Relaxed structures: Fm-3m CaTe(100) on I4/mmm Ca4P2O(001)

5 cells of CaTe(100) on 5 of Ca4P2O(001), with [03-1] along [2-10]; the film is strained by −0.3% and −0.3% in the plane and +0.4% along its normal. The learned potential PET-MAD placed the film on the substrate, for up to three pairs of terminations. DFT then relaxed up to 6 Å on each side of the interface, with the rest of the substrate held and the rest of the film rigid, and the same atoms of each slab alone.

The interface (90 Ca, 15 O, 30 P and 30 Te atoms), relaxed in r2SCAN+rVV10:
165
Lattice="4.4829 8.9659 0 -8.9659 4.4829 0 0 0 53.76" pbc="T T F"
Ca 0.003 0.005 7.301
Ca -4.48 4.488 7.301
Ca 0.002 4.488 7.301
Ca -4.48 8.971 7.301
Ca 0.003 8.971 7.301
P -2.247 2.239 7.749
P -6.73 6.722 7.749
P -2.247 6.722 7.749
P 2.236 6.722 7.749
P -2.247 11.205 7.749
Ca -0.003 2.241 9.814
Ca -6.727 4.482 9.811
O -4.484 4.481 9.77
Ca -2.244 4.482 9.811
O -0.001 4.481 9.77
Ca 2.239 4.482 9.811
Ca -4.486 6.724 9.814
Ca -0.003 6.724 9.814
O -4.484 8.964 9.77
Ca -2.244 8.965 9.811
O -0.001 8.964 9.77
Ca 2.239 8.965 9.811
O 4.482 8.964 9.77
Ca -4.486 11.207 9.814
Ca -0.003 11.207 9.814
P -2.241 2.241 11.87
P -6.724 6.724 11.87
P -2.241 6.724 11.87
P 2.241 6.724 11.87
P -2.241 11.207 11.87
Ca 0 0 12.43
Ca -4.483 4.483 12.43
Ca 0 4.483 12.43
Ca -4.483 8.966 12.43
Ca 0 8.966 12.43
Ca -2.241 2.241 14.733
Ca -6.724 6.724 14.733
Ca -2.241 6.724 14.733
Ca 2.241 6.724 14.733
Ca -2.241 11.207 14.733
P 0 0 15.293
P -4.483 4.483 15.293
P 0 4.483 15.293
P -4.483 8.966 15.293
P 0 8.966 15.293
Ca -4.483 2.241 17.334
O -2.241 2.241 17.334
Ca 0 2.241 17.334
Ca -6.724 4.483 17.334
Ca -2.241 4.483 17.334
Ca 2.241 4.483 17.334
O -6.724 6.724 17.334
Ca -4.483 6.724 17.334
O -2.241 6.724 17.334
Ca 0 6.724 17.334
O 2.241 6.724 17.334
Ca -2.242 8.966 17.334
Ca 2.241 8.966 17.334
Ca -4.483 11.207 17.334
O -2.241 11.207 17.334
P 0 0 19.375
P -4.483 4.483 19.375
P 0 4.483 19.375
P -4.483 8.966 19.375
P 0 8.966 19.375
Ca -2.241 2.241 19.934
Ca -6.724 6.724 19.934
Ca -2.241 6.724 19.934
Ca 2.241 6.724 19.934
Ca -2.241 11.207 19.934
Ca 0 0 22.237
Ca -4.483 4.483 22.237
Ca 0 4.483 22.237
Ca -4.483 8.966 22.237
Ca 0 8.966 22.237
P -2.241 2.241 22.797
P -6.724 6.724 22.797
P -2.241 6.724 22.797
P 2.241 6.724 22.797
P -2.241 11.207 22.797
Ca -4.46 2.261 24.834
Ca -6.744 4.503 24.828
O 0.002 4.479 24.844
Ca -4.479 6.725 24.808
Ca -2.218 8.94 24.829
Ca 2.242 8.966 24.809
Ca -4.504 11.183 24.82
Ca 0.011 2.237 24.892
O -4.515 4.481 24.909
Ca -2.243 4.47 24.884
Ca 2.243 4.494 24.889
Ca -0.012 6.724 24.887
O -4.452 8.967 24.907
O 0.001 8.995 24.902
O -4.48 13.414 24.919
P -2.158 2.206 26.874
P -2.276 6.637 26.865
P -6.679 6.817 26.888
P 2.148 6.765 26.879
P -2.238 11.195 27.025
Ca -0.003 4.471 27.382
Ca -4.691 4.608 27.355
Ca -4.271 8.857 27.354
Ca 0.123 9.164 27.358
Ca -4.595 13.218 27.354
Ca -2.214 11.13 30.155
Te -6.19 5.235 30.458
Te -2.718 8.043 30.457
Te 0.869 10.612 30.463
Te -5.289 11.624 30.451
Ca -0.497 1.323 30.644
Te 0.027 4.398 30.556
Ca -3.045 4.917 30.63
Ca 0.562 7.471 30.6
Ca -5.864 8.339 30.611
Ca -2.663 8.03 33.649
Ca -5.303 11.566 33.65
Te -0.429 1.269 33.713
Ca 0.031 4.397 33.735
Te -3.094 4.85 33.709
Ca -6.24 5.242 33.656
Te 0.489 7.517 33.699
Te -5.813 8.416 33.702
Ca 0.874 10.661 33.655
Te -2.213 11.12 33.663
Ca -0.419 1.255 36.862
Te 0.029 4.393 36.862
Ca -3.109 4.841 36.862
Te -6.247 5.29 36.862
Ca 0.478 7.531 36.862
Te -2.66 7.979 36.862
Ca -5.798 8.428 36.862
Te 0.926 10.669 36.862
Ca -2.212 11.117 36.862
Te -5.35 11.566 36.862
Te -0.419 1.255 40.053
Ca 0.029 4.393 40.053
Te -3.109 4.841 40.053
Ca -6.247 5.29 40.053
Te 0.478 7.531 40.053
Ca -2.66 7.979 40.053
Te -5.798 8.428 40.053
Ca 0.926 10.669 40.053
Te -2.212 11.117 40.053
Ca -5.35 11.566 40.053
Te 0.036 4.396 43.209
Te -6.24 5.292 43.209
Te -2.654 7.982 43.209
Te 0.933 10.672 43.209
Te -5.343 11.569 43.209
Ca -0.41 1.258 43.262
Ca -3.099 4.844 43.262
Ca 0.487 7.534 43.262
Ca -5.789 8.431 43.262
Ca -2.203 11.12 43.262
Ca 0.037 4.395 46.303
Ca -6.239 5.292 46.303
Ca -2.652 7.981 46.303
Ca 0.934 10.671 46.303
Ca -5.342 11.568 46.303
Te -0.411 1.258 46.471
Te -3.101 4.844 46.471
Te 0.486 7.534 46.471
Te -5.791 8.43 46.471
Te -2.204 11.12 46.471

The strained slab of Fm-3m CaTe(100) alone (30 Ca and 30 Te atoms), relaxed in r2SCAN+rVV10:
60
Lattice="4.4829 8.9659 0 -8.9659 4.4829 0 0 0 30.24" pbc="T T F"
Te 0.032 4.389 7.108
Te -6.245 5.285 7.107
Te -2.659 7.975 7.108
Te 0.926 10.666 7.107
Te -5.348 11.562 7.108
Ca -0.417 1.25 7.275
Ca -3.106 4.838 7.277
Ca 0.481 7.526 7.277
Ca -5.796 8.421 7.276
Ca -2.21 11.11 7.277
Ca 0.034 4.388 10.31
Ca -6.245 5.283 10.311
Ca -2.661 7.974 10.312
Ca 0.927 10.664 10.311
Ca -5.35 11.561 10.311
Te -0.419 1.252 10.366
Te -3.107 4.837 10.369
Te 0.478 7.528 10.367
Te -5.8 8.424 10.368
Te -2.212 11.112 10.367
Ca -0.423 1.25 13.524
Te 0.025 4.388 13.524
Ca -3.113 4.836 13.524
Te -6.251 5.284 13.524
Ca 0.474 7.526 13.524
Te -2.665 7.974 13.524
Ca -5.802 8.422 13.524
Te 0.922 10.664 13.524
Ca -2.216 11.112 13.524
Te -5.354 11.56 13.524
Te -0.423 1.25 16.715
Ca 0.025 4.388 16.715
Te -3.113 4.836 16.715
Ca -6.251 5.284 16.715
Te 0.474 7.526 16.715
Ca -2.665 7.974 16.715
Te -5.802 8.422 16.715
Ca 0.922 10.664 16.715
Te -2.216 11.112 16.715
Ca -5.354 11.56 16.715
Ca -0.414 1.253 19.923
Te 0.032 4.391 19.871
Ca -3.103 4.839 19.923
Te -6.244 5.287 19.871
Ca 0.483 7.529 19.923
Te -2.658 7.977 19.871
Ca -5.793 8.426 19.923
Te 0.929 10.667 19.871
Ca -2.207 11.115 19.923
Te -5.347 11.563 19.871
Ca 0.033 4.39 22.965
Ca -6.243 5.286 22.965
Ca -2.656 7.976 22.965
Ca 0.93 10.666 22.965
Ca -5.346 11.562 22.965
Te -0.415 1.253 23.133
Te -3.105 4.839 23.133
Te 0.481 7.529 23.133
Te -5.795 8.425 23.133
Te -2.208 11.115 23.133
